Relaxed surfaces of ThNi3Si2 (Imma)

Miller indices refer to the conventional cell with roughly a = 7.2 Å, b = 9.2 Å, c = 5.3 Å. A slab's termination, or an adsorbate's site, needn't be the most stable one. Unless it was free, the lattice is the bulk crystal's, which may come from another functional.

A (110) slab (24 Ni, 16 Si and 8 Th atoms), relaxed in r2SCAN:
48
Lattice="5.4983 0 0 0 11.6304 0 0 0 26.4747" pbc="T T F"
Ni 3.769 1.247 8.061
Si 1.077 4.523 8.25
Si 3.889 10.614 8.353
Th 1.037 0.485 8.805
Th 3.981 5.971 8.835
Ni 0.068 9.233 9.128
Ni 2.777 3.329 9.184
Ni 2.73 8.932 9.416
Ni 5.42 3.021 9.567
Si 1.086 7.319 9.915
Si 3.769 1.453 10.198
Ni 1.379 5.108 10.498
Ni 4.259 10.778 10.699
Si 4.422 8.413 10.851
Si 1.649 2.802 11.079
Ni 2.77 7.007 11.524
Ni 0.04 1.287 11.589
Th 1.55 9.901 11.74
Th 4.305 4.1 11.897
Ni 0.041 6.799 12.08
Ni 2.76 1.042 12.165
Si 1.685 5.346 12.84
Si 4.459 11.299 12.869
Ni 4.148 9.014 13.048
Ni 1.35 3.065 13.427
Si 1.039 0.78 13.606
Si 3.814 6.734 13.635
Ni 2.739 11.038 14.31
Ni 5.457 5.281 14.395
Th 1.193 7.98 14.578
Th 3.948 2.179 14.735
Ni 5.459 10.793 14.885
Ni 2.728 5.072 14.951
Si 3.85 9.278 15.395
Si 1.077 3.667 15.624
Ni 1.239 1.302 15.776
Ni 4.12 6.971 15.976
Si 1.73 10.627 16.277
Si 4.412 4.761 16.56
Ni 0.078 9.058 16.907
Ni 2.768 3.147 17.059
Ni 5.431 2.847 17.346
Ni 2.721 8.751 17.29
Th 1.518 6.108 17.64
Th 4.461 11.595 17.67
Si 1.609 1.465 18.122
Si 4.421 7.557 18.224
Ni 1.729 10.833 18.413
